Relaxed crystal structures

Bi2(TeO4)(TeO3)2 (C2/c), relaxed in HSE06:
{"group": "C2/c", "cell": {"a": 16.266, "b": 8.151, "c": 8.249, "beta": 110.05}, "sites": [["Bi", "8f", 0.1824, 0.1695, 0.1541], ["Te", "4e", 0, 0.9055, 0.25], ["Te", "8f", 0.1229, 0.4364, 0.4746], ["O", "8f", 0.0198, 0.2198, 0.9414], ["O", "8f", 0.0988, 0.0275, 0.3054], ["O", "8f", 0.1349, 0.3774, 0.2626], ["O", "8f", 0.1977, 0.2881, 0.6237], ["O", "8f", 0.2013, 0.3864, 0.0045]]}

Sb2(SO3)2(SO4) (C2/c), relaxed in HSE06:
{"group": "C2/c", "cell": {"a": 19.796, "b": 6.989, "c": 8.578, "beta": 124.52}, "sites": [["Sb", "8f", 0.1528, 0.1834, 0.1587], ["S", "4e", 0, 0.8958, 0.25], ["S", "8f", 0.1397, 0.4051, 0.4745], ["O", "8f", 0.0275, 0.2316, 0.9171], ["O", "8f", 0.0705, 0.0085, 0.2934], ["O", "8f", 0.1318, 0.3972, 0.2821], ["O", "8f", 0.2064, 0.2672, 0.6023], ["O", "8f", 0.1816, 0.3929, 0.0414]]}

Sb2(SO3)2(SO4) (C2/c), relaxed in HSEsol:
{"group": "C2/c", "cell": {"a": 16.94, "b": 7.224, "c": 7.983, "beta": 118.01}, "sites": [["Sb", "8f", 0.1635, 0.1836, 0.1495], ["S", "4e", 0, 0.8906, 0.25], ["S", "8f", 0.1343, 0.4077, 0.4783], ["O", "8f", 0.0274, 0.2305, 0.9195], ["O", "8f", 0.0775, 0.0009, 0.2808], ["O", "8f", 0.1254, 0.3752, 0.2783], ["O", "8f", 0.1969, 0.2614, 0.6039], ["O", "8f", 0.1938, 0.4131, 0.0355]]}

Bi2(SO3)2(SO4) (C2/c), relaxed in HSE06:
{"group": "C2/c", "cell": {"a": 16.191, "b": 7.432, "c": 7.993, "beta": 115}, "sites": [["Bi", "8f", 0.1707, 0.1625, 0.1495], ["S", "4e", 0, 0.8914, 0.25], ["S", "8f", 0.1343, 0.4233, 0.4739], ["O", "8f", 0.0211, 0.2204, 0.9157], ["O", "8f", 0.0816, 0.0026, 0.289], ["O", "8f", 0.1279, 0.373, 0.283], ["O", "8f", 0.1902, 0.2758, 0.6051], ["O", "8f", 0.204, 0.4148, 0.029]]}

Sb2(SeO3)2(SeO4) (C2/c), relaxed in HSE06:
{"group": "C2/c", "cell": {"a": 20.23, "b": 7.054, "c": 8.885, "beta": 124.69}, "sites": [["Sb", "8f", 0.1584, 0.1762, 0.1699], ["Se", "4e", 0, 0.9129, 0.25], ["Se", "8f", 0.1361, 0.4081, 0.4684], ["O", "8f", 0.0282, 0.2245, 0.9284], ["O", "8f", 0.0782, 0.0395, 0.3063], ["O", "8f", 0.1373, 0.4008, 0.2757], ["O", "8f", 0.2123, 0.2665, 0.6131], ["O", "8f", 0.1802, 0.3713, 0.0363]]}

Y2(SeO3)2(SeO4) (C2/c), relaxed in HSE06:
{"group": "C2/c", "cell": {"a": 14.032, "b": 9.012, "c": 8.177, "beta": 107.01}, "sites": [["Y", "8f", 0.1818, 0.1943, 0.1565], ["Se", "4e", 0, 0.913, 0.25], ["Se", "8f", 0.1314, 0.4599, 0.4669], ["O", "8f", 0.0416, 0.1911, 0.9184], ["O", "8f", 0.0918, 0.0166, 0.2326], ["O", "8f", 0.1367, 0.3865, 0.2807], ["O", "8f", 0.1976, 0.3407, 0.6108], ["O", "8f", 0.2139, 0.3922, -0.0089]]}

Y2(SeO3)2(SeO4) (C2/c), relaxed in HSE06:
{"group": "C2/c", "cell": {"a": 15.451, "b": 6.832, "c": 8.549, "beta": 114.25}, "sites": [["Y", "8f", 0.2018, 0.1105, 0.1596], ["Se", "4e", 0, 0.9332, 0.25], ["Se", "8f", 0.1315, 0.4294, 0.459], ["O", "8f", 0.0784, 0.2027, 0.8972], ["O", "8f", 0.0582, 0.0738, 0.1747], ["O", "8f", 0.1561, 0.4047, 0.2856], ["O", "8f", 0.1716, 0.2304, 0.5866], ["O", "8f", 0.2332, 0.4278, 0.0704]]}
